Relaxed structures from a DFT study of an adatom of O on free-standing monolayer BiOCl

They can include metastable forms and reference structures, such as a clean host or a free molecule. Learned potentials proposed many of the starting structures, and made any amorphous part.

A slab (Bi50Cl50O51, charge -2), relaxed in r2SCAN+rVV10:
151
Lattice="19.2536 0 0 0 19.2536 0 0 0 21" pbc="T T F"
Cl 3.946 0.002 6.632
Cl 15.308 0 6.631
Cl 0.003 3.946 6.631
Cl 7.709 7.709 6.636
Cl 11.547 7.706 6.636
Cl 7.709 11.546 6.636
Cl 11.546 11.544 6.636
Cl 0 15.309 6.631
Cl -0.001 -0.002 6.694
Cl 7.707 0.001 6.668
Cl 11.546 0 6.668
Cl 3.887 3.886 6.674
Cl 7.71 3.857 6.652
Cl 11.545 3.855 6.652
Cl 15.368 3.883 6.675
Cl 0.001 7.706 6.668
Cl 3.857 7.709 6.652
Cl 15.399 7.705 6.652
Cl 0.001 11.545 6.667
Cl 3.855 11.546 6.652
Cl 15.399 11.543 6.652
Cl 3.887 15.369 6.674
Cl 7.709 15.398 6.652
Cl 11.546 15.396 6.652
Cl 15.367 15.364 6.673
Bi 5.745 1.927 8.076
Bi 9.627 1.919 8.073
Bi 13.51 1.925 8.076
Bi 1.925 5.745 8.076
Bi 17.328 5.745 8.076
Bi 5.779 5.78 8.061
Bi 9.626 5.776 8.064
Bi 13.474 5.778 8.061
Bi 1.92 9.628 8.072
Bi 5.777 9.628 8.063
Bi 9.627 9.627 8.056
Bi 13.477 9.626 8.063
Bi 17.334 9.626 8.072
Bi 1.928 13.509 8.076
Bi 5.781 13.476 8.061
Bi 9.629 13.478 8.063
Bi 13.477 13.474 8.061
Bi 17.33 13.508 8.075
Bi 5.745 17.329 8.076
Bi 9.627 17.336 8.072
Bi 13.509 17.327 8.076
Bi 1.867 1.868 8.171
Bi 17.388 1.867 8.171
Bi 1.867 17.388 8.171
Bi 17.388 17.387 8.17
O 2.059 0.001 9.314
O 5.762 0.001 9.337
O 9.627 0 9.334
O 13.492 -0.001 9.336
O 17.195 0 9.312
O 7.701 1.925 9.335
O 11.553 1.924 9.334
O 0.001 2.06 9.313
O 5.796 3.874 9.333
O 9.627 3.852 9.322
O 13.458 3.873 9.333
O 0.001 5.762 9.336
O 3.875 5.796 9.333
O 7.713 5.788 9.327
O 11.542 5.787 9.327
O 15.38 5.795 9.332
O 1.925 7.701 9.334
O 5.788 7.714 9.326
O 9.627 7.708 9.318
O 13.467 7.712 9.327
O 17.329 7.7 9.334
O 0 9.626 9.334
O 3.851 9.628 9.321
O 7.709 9.627 9.318
O 11.546 9.626 9.318
O 15.403 9.626 9.321
O 5.788 11.541 9.327
O 9.628 11.546 9.318
O 13.467 11.54 9.326
O 1.925 11.553 9.333
O 17.33 11.552 9.333
O 0.001 13.491 9.335
O 3.874 13.459 9.332
O 7.714 13.467 9.327
O 11.542 13.466 9.327
O 15.381 13.457 9.332
O 5.797 15.381 9.332
O 9.628 15.403 9.321
O 13.459 15.38 9.332
O 0 17.194 9.312
O 7.701 17.329 9.334
O 11.553 17.329 9.334
O 3.879 1.963 9.385
O 15.376 1.962 9.384
O 1.964 3.879 9.385
O 17.291 3.878 9.385
O 1.964 15.375 9.384
O 17.291 15.374 9.384
O 3.879 17.292 9.385
O 15.376 17.291 9.384
Bi 3.82 0.002 10.593
Bi 7.689 0 10.597
Bi 11.566 0.001 10.597
Bi 15.435 -0.002 10.592
Bi 0.001 3.82 10.594
Bi 7.704 3.847 10.593
Bi 11.551 3.847 10.593
Bi 3.877 3.877 10.615
Bi 15.379 3.875 10.614
Bi 0 7.689 10.596
Bi 3.846 7.704 10.592
Bi 7.703 7.703 10.587
Bi 11.55 7.704 10.587
Bi 15.406 7.703 10.592
Bi 15.408 11.549 10.592
Bi 0.002 11.565 10.596
Bi 3.849 11.551 10.592
Bi 7.705 11.55 10.587
Bi 11.552 11.551 10.587
Bi 0 15.432 10.592
Bi 3.876 15.379 10.615
Bi 7.704 15.407 10.592
Bi 11.551 15.408 10.592
Bi 15.38 15.377 10.614
Cl 9.627 1.928 12.003
Cl 5.841 1.958 12.019
Cl 13.413 1.954 12.018
Cl 1.96 5.841 12.018
Cl 5.811 5.813 12.016
Cl 9.627 5.789 12.006
Cl 13.444 5.808 12.016
Cl 17.295 5.837 12.018
Cl 1.928 9.627 12.002
Cl 5.789 9.629 12.005
Cl 9.628 9.627 12.006
Cl 13.467 9.625 12.005
Cl 17.326 9.625 12.002
Cl 1.957 13.416 12.017
Cl 5.812 13.444 12.016
Cl 13.445 13.441 12.015
Cl 17.299 13.412 12.018
Cl 9.629 13.465 12.006
Cl 5.841 17.298 12.018
Cl 9.628 17.325 12.003
Cl 13.414 17.297 12.017
Cl 17.211 2.045 12.129
Cl 2.045 2.05 12.129
Cl 2.047 17.204 12.126
Cl 17.208 17.205 12.125
Bi 0.002 0.002 12.469
O 0.002 -0.001 14.369

A slab (Bi50Cl50O51, charge -2), relaxed in HSE06:
151
Lattice="19.2772 0 0 0 19.2772 0 0 0 21" pbc="T T F"
Cl 0 -0.001 6.515
Cl 3.977 0 6.452
Cl 7.718 0 6.512
Cl 11.559 0 6.512
Cl 15.302 0 6.453
Cl 3.901 3.9 6.509
Cl 7.717 3.86 6.497
Cl 11.56 3.859 6.497
Cl 15.377 3.9 6.51
Cl 0.001 3.976 6.452
Cl 0.001 7.717 6.512
Cl 3.86 7.717 6.497
Cl 7.717 7.717 6.482
Cl 11.561 7.717 6.482
Cl 15.418 7.717 6.497
Cl 0 11.559 6.512
Cl 3.86 11.56 6.497
Cl 7.717 11.56 6.482
Cl 11.56 11.56 6.482
Cl 15.418 11.559 6.497
Cl 0 15.3 6.452
Cl 3.901 15.376 6.509
Cl 7.717 15.417 6.497
Cl 11.56 15.417 6.497
Cl 15.377 15.376 6.509
Bi 5.753 1.926 7.929
Bi 9.639 1.921 7.93
Bi 13.524 1.926 7.929
Bi 1.926 5.753 7.929
Bi 5.785 5.785 7.918
Bi 9.638 5.783 7.922
Bi 13.492 5.785 7.918
Bi 17.351 5.753 7.929
Bi 1.922 9.639 7.93
Bi 5.783 9.638 7.922
Bi 9.638 9.639 7.914
Bi 13.494 9.639 7.922
Bi 17.356 9.639 7.93
Bi 1.926 13.524 7.929
Bi 5.785 13.492 7.918
Bi 9.639 13.494 7.922
Bi 13.492 13.492 7.918
Bi 17.351 13.524 7.929
Bi 5.753 17.351 7.929
Bi 9.639 17.356 7.93
Bi 13.524 17.351 7.929
Bi 1.873 1.873 7.998
Bi 17.404 1.873 7.998
Bi 1.873 17.404 7.997
Bi 17.404 17.405 7.998
O 2.085 0 9.107
O 17.194 0 9.109
O 0 2.084 9.108
O 0 17.193 9.107
O 5.764 0 9.181
O 9.639 0 9.184
O 13.513 0 9.181
O 7.709 1.926 9.182
O 11.568 1.926 9.182
O 3.879 1.967 9.225
O 15.398 1.967 9.225
O 1.967 3.879 9.225
O 5.8 3.878 9.183
O 9.639 3.853 9.17
O 13.477 3.878 9.183
O 17.31 3.879 9.225
O 0 5.764 9.181
O 3.879 5.8 9.183
O 7.723 5.793 9.176
O 11.555 5.793 9.176
O 15.399 5.8 9.183
O 1.926 7.709 9.182
O 5.793 7.722 9.176
O 9.639 7.717 9.167
O 13.484 7.722 9.176
O 17.351 7.709 9.182
O 0 9.638 9.184
O 3.853 9.638 9.17
O 7.717 9.638 9.167
O 11.56 9.638 9.167
O 15.424 9.638 9.171
O 1.926 11.568 9.182
O 5.793 11.554 9.176
O 9.639 11.56 9.167
O 13.484 11.554 9.176
O 17.351 11.568 9.182
O 0 13.513 9.181
O 3.879 13.477 9.182
O 7.723 13.484 9.176
O 11.555 13.484 9.176
O 15.399 13.477 9.183
O 1.967 15.398 9.225
O 5.8 15.399 9.182
O 9.639 15.424 9.17
O 13.477 15.398 9.183
O 17.31 15.398 9.225
O 3.88 17.31 9.225
O 15.397 17.31 9.225
O 7.709 17.351 9.182
O 11.568 17.351 9.182
Bi 3.811 0 10.416
Bi 7.696 0 10.437
Bi 11.581 0 10.437
Bi 15.466 0 10.417
Bi 0 3.811 10.417
Bi 7.711 3.849 10.434
Bi 11.566 3.85 10.434
Bi 0 7.696 10.437
Bi 3.85 7.711 10.434
Bi 7.712 7.712 10.428
Bi 11.565 7.712 10.428
Bi 15.428 7.711 10.434
Bi 0 11.581 10.437
Bi 3.85 11.566 10.434
Bi 7.712 11.565 10.428
Bi 11.566 11.565 10.428
Bi 15.428 11.566 10.434
Bi 7.711 15.427 10.434
Bi 11.567 15.427 10.434
Bi 0 15.467 10.416
Bi 3.878 3.878 10.451
Bi 15.399 3.878 10.451
Bi 3.879 15.399 10.451
Bi 15.399 15.399 10.451
Cl 9.639 1.926 11.854
Cl 5.849 1.961 11.868
Cl 13.429 1.961 11.868
Cl 1.962 5.848 11.868
Cl 5.816 5.816 11.867
Cl 9.639 5.795 11.859
Cl 13.462 5.815 11.867
Cl 17.316 5.849 11.868
Cl 1.927 9.638 11.854
Cl 5.795 9.639 11.859
Cl 9.639 9.638 11.858
Cl 13.482 9.638 11.859
Cl 17.35 9.638 11.854
Cl 1.961 13.428 11.868
Cl 17.316 13.428 11.868
Cl 5.816 13.461 11.866
Cl 9.638 13.482 11.859
Cl 13.461 13.461 11.866
Cl 5.849 17.316 11.868
Cl 13.429 17.316 11.868
Cl 9.638 17.35 11.854
Cl 2.029 2.029 12.007
Cl 17.249 2.027 12.006
Cl 2.028 17.249 12.005
Cl 17.249 17.249 12.005
Bi 0 0.001 12.66
O 0.001 0.001 14.548

A slab (Bi50Cl50O51), relaxed in r2SCAN+rVV10:
151
Lattice="19.2536 0 0 0 19.2536 0 0 0 21" pbc="T T F"
Cl 7.701 -0.002 7.348
Cl 0.012 3.86 7.295
Cl 3.86 3.858 7.336
Cl 7.701 3.854 7.348
Cl 11.544 3.858 7.336
Cl 15.395 3.861 7.295
Cl 0.006 7.71 7.337
Cl 15.398 7.709 7.336
Cl 0.002 11.552 7.348
Cl 15.4 11.551 7.348
Cl 0.006 15.392 7.335
Cl 15.394 15.392 7.336
Cl 0.012 19.242 7.294
Cl 3.861 19.248 7.336
Cl 11.543 19.25 7.336
Cl 15.392 19.242 7.295
Cl 3.853 7.704 7.351
Cl 7.702 7.703 7.354
Cl 11.552 7.702 7.35
Cl 3.853 11.551 7.354
Cl 7.702 11.551 7.357
Cl 11.551 11.551 7.354
Cl 3.855 15.4 7.35
Cl 7.702 15.401 7.354
Cl 11.55 15.4 7.35
Bi 17.327 1.93 8.628
Bi 1.935 1.925 8.695
Bi 5.778 1.925 8.734
Bi 9.625 1.925 8.734
Bi 13.466 1.925 8.695
Bi 1.92 5.771 8.725
Bi 5.775 5.774 8.736
Bi 9.626 5.774 8.736
Bi 13.48 5.773 8.725
Bi 17.327 5.789 8.695
Bi 1.924 9.627 8.736
Bi 5.775 9.625 8.741
Bi 9.628 9.626 8.741
Bi 13.48 9.628 8.736
Bi 17.329 9.631 8.734
Bi 1.923 13.479 8.735
Bi 5.775 13.48 8.741
Bi 9.629 13.48 8.741
Bi 13.48 13.48 8.735
Bi 17.329 13.478 8.734
Bi 1.92 17.335 8.726
Bi 5.776 17.33 8.735
Bi 9.628 17.331 8.736
Bi 13.486 17.335 8.726
Bi 17.33 17.321 8.695
O 17.329 0.007 9.912
O 15.411 1.926 9.913
O 19.247 1.925 9.913
O 17.329 3.843 9.915
O 1.911 0.011 9.98
O 5.774 0.002 10
O 9.629 0.002 10
O 13.493 0.012 9.981
O 3.844 1.926 9.985
O 7.701 1.926 10
O 11.559 1.926 9.984
O 1.909 3.84 9.981
O 5.774 3.849 10.001
O 9.629 3.849 10.001
O 13.493 3.84 9.981
O 3.844 5.77 9.995
O 7.701 5.774 10.003
O 11.559 5.77 9.994
O 15.414 5.761 9.981
O 19.243 5.761 9.981
O 1.919 7.695 9.995
O 5.773 7.698 10.005
O 9.63 7.698 10.005
O 13.484 7.695 9.995
O 17.328 7.695 9.984
O -0.002 9.625 10
O 3.847 9.624 10.005
O 7.702 9.625 10.007
O 11.556 9.624 10.005
O 15.405 9.625 10
O 1.923 11.553 10.003
O 5.774 11.552 10.007
O 9.629 11.552 10.007
O 13.48 11.552 10.003
O 17.328 11.553 10
O -0.001 13.48 10
O 3.848 13.48 10.005
O 7.702 13.479 10.007
O 11.556 13.48 10.005
O 15.405 13.48 10
O 1.92 15.41 9.994
O 5.774 15.406 10.005
O 9.63 15.407 10.005
O 13.484 15.41 9.994
O 17.328 15.41 9.984
O 3.844 17.334 9.994
O 7.702 17.331 10.003
O 11.559 17.335 9.995
O 15.414 17.344 9.98
O 19.243 17.343 9.979
Bi 15.446 0.044 11.216
Bi 19.211 0.046 11.216
Bi 15.439 3.814 11.214
Bi 19.213 3.814 11.214
Bi 3.835 0.002 11.255
Bi 7.702 0.001 11.266
Bi 11.57 0.001 11.256
Bi 3.834 3.848 11.256
Bi 7.7 3.85 11.267
Bi 11.565 3.848 11.256
Bi 3.845 7.696 11.265
Bi 7.701 7.699 11.269
Bi 11.558 7.697 11.265
Bi 15.405 7.688 11.256
Bi 19.252 7.687 11.256
Bi 0 11.554 11.266
Bi 3.848 11.553 11.269
Bi 7.702 11.553 11.271
Bi 11.555 11.553 11.269
Bi 15.404 11.555 11.266
Bi -0.001 15.421 11.255
Bi 3.845 15.409 11.265
Bi 7.702 15.406 11.269
Bi 11.559 15.41 11.265
Bi 15.407 15.421 11.255
O 17.333 1.905 12.006
Cl 1.886 1.924 12.632
Cl 5.765 1.926 12.647
Cl 9.638 1.927 12.647
Cl 13.518 1.924 12.632
Cl 17.33 5.737 12.632
Cl 1.907 5.758 12.63
Cl 5.768 5.771 12.65
Cl 9.637 5.77 12.65
Cl 13.5 5.755 12.63
Cl 1.919 9.617 12.65
Cl 13.484 9.616 12.649
Cl 17.328 9.615 12.647
Cl 1.919 13.486 12.649
Cl 13.483 13.485 12.649
Cl 17.328 13.489 12.647
Cl 1.908 17.344 12.63
Cl 5.767 17.334 12.649
Cl 9.635 17.335 12.649
Cl 13.493 17.346 12.63
Cl 17.327 17.367 12.631
Cl 5.772 9.623 12.654
Cl 9.632 9.621 12.654
Cl 5.772 13.481 12.654
Cl 9.631 13.481 12.654
Cl 17.332 1.912 13.706

A slab (Bi50Cl50O51), relaxed in HSE06:
151
Lattice="19.2772 0 0 0 19.2772 0 0 0 21" pbc="T T F"
Cl 3.863 0.002 7.303
Cl 7.711 0.002 7.314
Cl 11.56 0.003 7.304
Cl 0 3.867 7.274
Cl 3.861 3.865 7.307
Cl 7.711 3.861 7.315
Cl 11.562 3.865 7.307
Cl 15.424 3.866 7.274
Cl 0.004 7.714 7.307
Cl 3.856 7.711 7.315
Cl 7.712 7.712 7.318
Cl 11.567 7.71 7.315
Cl 15.419 7.714 7.307
Cl 0.002 11.565 7.314
Cl 3.858 11.566 7.318
Cl 7.711 11.564 7.321
Cl 11.565 11.565 7.318
Cl 15.419 11.565 7.313
Cl 0.004 15.412 7.303
Cl 3.86 15.417 7.316
Cl 7.712 15.421 7.318
Cl 11.561 15.418 7.316
Cl 15.418 15.413 7.303
Cl 0.015 19.274 7.272
Cl 15.408 19.275 7.272
Bi 17.349 1.94 8.625
Bi 1.937 1.918 8.682
Bi 5.785 1.927 8.713
Bi 9.637 1.927 8.713
Bi 13.485 1.918 8.682
Bi 1.93 5.784 8.701
Bi 5.784 5.781 8.712
Bi 9.637 5.781 8.712
Bi 13.491 5.784 8.701
Bi 17.349 5.792 8.679
Bi 1.924 9.641 8.713
Bi 5.782 9.639 8.715
Bi 9.64 9.639 8.715
Bi 13.498 9.642 8.713
Bi 17.349 9.643 8.712
Bi 1.928 13.498 8.711
Bi 5.781 13.498 8.715
Bi 9.641 13.498 8.715
Bi 13.495 13.497 8.711
Bi 17.35 13.495 8.711
Bi 17.35 17.338 8.682
Bi 1.916 17.361 8.709
Bi 5.782 17.353 8.713
Bi 9.641 17.352 8.713
Bi 13.506 17.361 8.709
O 17.35 0.005 9.898
O 15.43 1.928 9.904
O 19.269 1.928 9.904
O 17.35 3.848 9.905
O 1.922 0.011 9.951
O 5.78 0.003 9.969
O 9.642 0.004 9.969
O 13.501 0.011 9.951
O 3.85 1.933 9.958
O 7.711 1.929 9.97
O 11.572 1.933 9.958
O 1.91 3.85 9.957
O 5.782 3.856 9.971
O 9.64 3.856 9.971
O 13.513 3.85 9.957
O 3.849 5.778 9.964
O 7.711 5.783 9.971
O 11.573 5.777 9.964
O 15.429 5.768 9.956
O 19.27 5.769 9.956
O 1.922 7.706 9.963
O 5.78 7.709 9.973
O 9.642 7.709 9.973
O 13.5 7.705 9.964
O 17.35 7.707 9.957
O -0.001 9.639 9.969
O 3.852 9.637 9.972
O 7.711 9.636 9.973
O 11.57 9.636 9.972
O 15.424 9.639 9.969
O 1.926 11.567 9.97
O 5.782 11.566 9.973
O 9.641 11.565 9.973
O 13.496 11.567 9.97
O 17.349 11.568 9.969
O -0.001 13.498 9.968
O 3.854 13.496 9.971
O 7.711 13.495 9.974
O 11.569 13.496 9.971
O 15.422 13.498 9.969
O 1.923 15.427 9.966
O 5.783 15.426 9.971
O 9.639 15.426 9.971
O 13.499 15.428 9.965
O 17.35 15.427 9.956
O 3.851 17.354 9.966
O 7.711 17.354 9.97
O 11.572 17.355 9.966
O 15.433 17.36 9.952
O 19.267 17.359 9.952
Bi 3.835 0 11.219
Bi 7.711 0.001 11.226
Bi 11.586 0 11.219
Bi 15.479 0.053 11.199
Bi 19.219 0.054 11.2
Bi 15.435 3.843 11.174
Bi 19.263 3.842 11.174
Bi 3.849 3.854 11.22
Bi 7.711 3.855 11.229
Bi 11.573 3.853 11.221
Bi 3.851 7.71 11.225
Bi 7.711 7.71 11.228
Bi 11.57 7.71 11.225
Bi 15.424 7.706 11.221
Bi 19.273 7.705 11.221
Bi 0 11.573 11.227
Bi 3.854 11.569 11.228
Bi 7.711 11.568 11.228
Bi 11.568 11.569 11.228
Bi 15.423 11.574 11.227
Bi 0.002 15.441 11.217
Bi 3.851 15.43 11.228
Bi 7.711 15.424 11.228
Bi 11.572 15.43 11.228
Bi 15.42 15.441 11.217
O 17.355 1.756 12.053
Cl 1.895 1.926 12.608
Cl 5.774 1.935 12.62
Cl 9.648 1.935 12.62
Cl 13.527 1.927 12.608
Cl 1.906 5.765 12.607
Cl 5.774 5.778 12.622
Cl 9.648 5.777 12.622
Cl 13.518 5.764 12.607
Cl 17.35 5.763 12.607
Cl 1.922 9.63 12.621
Cl 5.779 9.633 12.625
Cl 9.644 9.633 12.625
Cl 13.5 9.628 12.621
Cl 17.35 9.627 12.619
Cl 1.925 13.498 12.621
Cl 5.782 13.495 12.625
Cl 9.641 13.495 12.625
Cl 13.497 13.499 12.621
Cl 17.349 13.498 12.619
Cl 1.928 17.351 12.607
Cl 5.778 17.352 12.621
Cl 9.645 17.354 12.621
Cl 13.495 17.352 12.607
Cl 17.35 17.388 12.609
Cl 17.353 1.854 13.728

A slab (Bi50Cl50O51, charge +2), relaxed in HSE06:
151
Lattice="19.2772 0 0 0 19.2772 0 0 0 21" pbc="T T F"
Cl 7.71 -0.001 7.132
Cl 3.847 3.847 7.141
Cl 7.719 3.866 7.143
Cl 11.587 3.871 7.134
Cl -0.002 7.71 7.133
Cl 3.865 7.719 7.143
Cl 7.737 7.737 7.144
Cl 15.425 7.723 7.149
Cl 3.87 11.586 7.134
Cl 11.624 11.622 7.14
Cl 19.253 11.608 7.133
Cl 7.723 15.425 7.148
Cl 19.243 19.244 7.148
Cl 11.609 19.254 7.133
Cl 3.838 -0.001 7.156
Cl 19.275 3.839 7.157
Cl 15.434 3.852 7.152
Cl 11.586 7.74 7.157
Cl 7.74 11.585 7.156
Cl 15.427 11.604 7.153
Cl 3.851 15.433 7.151
Cl 11.605 15.426 7.153
Cl 15.43 15.43 7.167
Cl 19.259 15.434 7.155
Cl 15.435 19.259 7.156
Bi 5.787 1.938 8.511
Bi 9.634 1.95 8.51
Bi 17.345 1.931 8.536
Bi 1.957 1.957 8.509
Bi 13.483 1.977 8.501
Bi 1.938 5.787 8.512
Bi 5.793 5.793 8.517
Bi 9.647 5.796 8.514
Bi 13.503 5.798 8.517
Bi 17.358 5.781 8.516
Bi 1.95 9.634 8.511
Bi 5.797 9.646 8.514
Bi 9.629 9.628 8.516
Bi 13.518 9.641 8.534
Bi 17.379 9.608 8.501
Bi 13.439 13.438 8.474
Bi 1.977 13.482 8.501
Bi 5.799 13.502 8.516
Bi 9.642 13.517 8.533
Bi 17.392 13.47 8.464
Bi 1.932 17.345 8.535
Bi 5.782 17.358 8.514
Bi 9.608 17.379 8.5
Bi 13.47 17.391 8.463
Bi 17.407 17.407 8.492
O 1.918 0.006 9.791
O 5.787 0.01 9.78
O 9.632 0.008 9.758
O 13.513 0.013 9.765
O 0.006 1.918 9.792
O 3.858 1.932 9.777
O 7.717 1.939 9.772
O 11.575 1.948 9.759
O 15.416 1.93 9.798
O 1.932 3.857 9.777
O 5.788 3.864 9.777
O 9.645 3.865 9.773
O 13.503 3.868 9.777
O 17.354 3.856 9.789
O 0.01 5.787 9.781
O 3.864 5.788 9.777
O 7.721 5.796 9.779
O 11.573 5.795 9.783
O 15.431 5.79 9.785
O 1.939 7.717 9.773
O 5.796 7.721 9.779
O 9.653 7.727 9.78
O 13.506 7.723 9.789
O 17.359 7.711 9.776
O 0.008 9.632 9.759
O 3.865 9.645 9.773
O 15.445 9.643 9.791
O 7.727 9.653 9.78
O 11.58 9.666 9.793
O 1.948 11.575 9.759
O 5.795 11.573 9.783
O 9.666 11.58 9.792
O 13.521 11.596 9.795
O 17.353 11.568 9.759
O 0.014 13.513 9.764
O 3.868 13.503 9.777
O 7.723 13.505 9.788
O 11.597 13.521 9.794
O 15.445 13.537 9.79
O 1.931 15.415 9.797
O 5.79 15.431 9.783
O 9.643 15.444 9.79
O 13.538 15.445 9.79
O 17.316 15.422 9.806
O 15.422 17.317 9.806
O 19.26 17.34 9.803
O 3.857 17.354 9.788
O 7.712 17.359 9.774
O 11.568 17.353 9.759
O 17.341 19.26 9.803
Bi 15.411 15.41 10.793
Bi 7.713 0.02 11.028
Bi 11.563 0.017 11.038
Bi 0.06 0.06 11.012
Bi 15.353 0.063 11.04
Bi 3.867 3.867 11.038
Bi 7.714 3.868 11.039
Bi 11.564 3.868 11.031
Bi 0.02 7.713 11.029
Bi 3.869 7.713 11.039
Bi 7.715 7.715 11.042
Bi 15.432 7.697 11.049
Bi 11.534 11.534 11.013
Bi 15.5 11.508 11.047
Bi 0.018 11.562 11.038
Bi 3.868 11.563 11.03
Bi 0.064 15.353 11.039
Bi 7.698 15.431 11.048
Bi 11.508 15.5 11.046
Bi 3.88 0.007 11.05
Bi 0.007 3.879 11.051
Bi 15.433 3.878 11.053
Bi 11.576 7.705 11.052
Bi 7.705 11.575 11.051
Bi 3.879 15.432 11.051
O 16.543 16.544 12.261
Cl 1.906 1.906 12.419
Cl 5.785 1.93 12.411
Cl 9.654 1.929 12.408
Cl 13.519 1.9 12.415
Cl 17.337 1.92 12.432
Cl 1.93 5.785 12.411
Cl 5.792 5.792 12.411
Cl 9.655 5.798 12.412
Cl 13.505 5.798 12.421
Cl 17.358 5.781 12.421
Cl 1.928 9.654 12.408
Cl 5.798 9.655 12.412
Cl 9.681 9.68 12.419
Cl 13.535 9.672 12.428
Cl 17.344 9.681 12.415
Cl 17.459 13.407 12.386
Cl 1.9 13.519 12.415
Cl 5.798 13.505 12.42
Cl 9.672 13.534 12.427
Cl 1.92 17.337 12.432
Cl 9.681 17.344 12.415
Cl 5.782 17.358 12.42
Cl 13.407 17.457 12.387
Cl 14.099 14.097 12.573
Cl 16.34 16.338 13.868

A slab (Bi50Cl50O51, charge +1, net moment 1 μB), relaxed in HSE06:
151
Lattice="19.2772 0 0 0 19.2772 0 0 0 21" pbc="T T F"
Cl 3.846 3.849 6.947
Cl 11.576 3.85 6.946
Cl 3.847 11.573 6.947
Cl 11.576 11.572 6.946
Cl 0.002 0.001 6.961
Cl 11.582 -0.002 6.954
Cl 15.421 0.002 6.96
Cl 15.427 3.839 6.959
Cl 19.273 3.84 6.959
Cl 7.711 3.854 6.951
Cl 3.851 7.711 6.953
Cl 7.711 7.711 6.953
Cl 11.572 7.711 6.953
Cl 15.427 7.711 6.955
Cl 19.273 7.711 6.955
Cl 7.711 11.568 6.951
Cl 15.427 11.582 6.959
Cl 19.274 11.582 6.959
Cl 0.003 15.42 6.961
Cl 3.84 15.424 6.955
Cl 7.711 15.424 6.95
Cl 11.582 15.424 6.954
Cl 15.42 15.419 6.96
Cl 3.84 19.275 6.955
Cl 7.711 19.275 6.95
Bi 1.95 1.95 8.317
Bi 5.789 1.931 8.334
Bi 9.634 1.931 8.333
Bi 17.35 1.917 8.336
Bi 13.473 1.95 8.315
Bi 1.93 5.788 8.337
Bi 5.786 5.787 8.337
Bi 9.636 5.786 8.336
Bi 13.493 5.788 8.336
Bi 17.35 5.783 8.336
Bi 1.929 9.634 8.337
Bi 5.786 9.635 8.337
Bi 9.636 9.635 8.336
Bi 13.493 9.633 8.336
Bi 17.35 9.639 8.336
Bi 1.95 13.472 8.316
Bi 5.789 13.491 8.334
Bi 9.634 13.491 8.333
Bi 13.473 13.472 8.315
Bi 17.35 13.505 8.336
Bi 5.785 17.349 8.331
Bi 9.637 17.349 8.331
Bi 13.5 17.349 8.329
Bi 17.35 17.35 8.349
Bi 1.923 17.35 8.33
O 1.923 0.007 9.597
O 5.784 -0.001 9.594
O 9.638 -0.001 9.594
O 13.499 0.007 9.595
O 0.008 1.919 9.6
O 3.857 1.928 9.592
O 7.711 1.927 9.595
O 11.565 1.928 9.591
O 15.414 1.919 9.599
O 17.35 3.846 9.6
O 1.927 3.856 9.594
O 5.783 3.856 9.595
O 9.639 3.856 9.595
O 13.496 3.856 9.593
O 3.855 5.783 9.596
O 7.711 5.784 9.596
O 11.568 5.783 9.596
O 15.425 5.782 9.599
O 19.275 5.782 9.599
O 1.925 7.711 9.598
O 5.783 7.711 9.597
O 9.64 7.711 9.597
O 13.497 7.711 9.597
O 17.35 7.711 9.596
O -0.002 9.64 9.599
O 3.855 9.639 9.596
O 7.711 9.638 9.596
O 11.568 9.638 9.596
O 15.424 9.64 9.599
O 1.927 11.566 9.594
O 5.783 11.566 9.595
O 9.639 11.566 9.595
O 13.496 11.566 9.593
O 17.35 11.575 9.599
O 0.008 13.503 9.6
O 3.858 13.494 9.592
O 7.711 13.495 9.595
O 11.565 13.494 9.591
O 15.414 13.503 9.599
O 1.923 15.414 9.597
O 5.784 15.423 9.594
O 9.638 15.423 9.594
O 13.499 15.414 9.595
O 17.349 15.436 9.621
O 3.851 17.349 9.595
O 7.712 17.35 9.591
O 11.572 17.349 9.594
O 15.428 17.349 9.615
O 19.27 17.349 9.617
O 17.35 19.262 9.621
Bi 0.06 0.05 10.817
Bi 15.363 0.05 10.814
Bi 0.06 15.372 10.816
Bi 15.363 15.372 10.815
Bi 3.876 -0.002 10.856
Bi 7.712 0 10.852
Bi -0.001 3.871 10.859
Bi 3.86 3.858 10.851
Bi 7.712 3.858 10.855
Bi 11.563 3.858 10.85
Bi 15.423 3.871 10.858
Bi 0 7.711 10.856
Bi 3.858 7.711 10.856
Bi 7.711 7.711 10.858
Bi 11.565 7.711 10.856
Bi 15.422 7.711 10.856
Bi -0.001 11.551 10.859
Bi 3.859 11.564 10.851
Bi 7.711 11.564 10.855
Bi 11.563 11.563 10.85
Bi 15.423 11.551 10.858
Bi 3.876 15.424 10.856
Bi 7.712 15.421 10.852
Bi 11.548 15.423 10.855
Bi 11.548 19.275 10.855
Cl 1.913 1.911 12.246
Cl 5.779 1.92 12.241
Cl 9.644 1.92 12.241
Cl 13.509 1.911 12.246
Cl 1.92 5.778 12.243
Cl 5.781 5.781 12.24
Cl 9.642 5.781 12.24
Cl 13.503 5.778 12.242
Cl 17.349 5.773 12.246
Cl 1.92 9.644 12.243
Cl 5.781 9.641 12.24
Cl 9.642 9.641 12.24
Cl 13.503 9.644 12.242
Cl 17.35 9.649 12.246
Cl 1.913 13.511 12.246
Cl 5.779 13.502 12.241
Cl 9.644 13.502 12.241
Cl 13.509 13.511 12.245
Cl 5.775 17.349 12.243
Cl 9.648 17.35 12.242
Cl 17.349 1.915 12.272
Cl 17.349 13.505 12.272
Cl 1.925 17.349 12.265
Cl 13.496 17.349 12.264
O 17.339 17.348 12.501
Cl 17.308 17.347 14.054
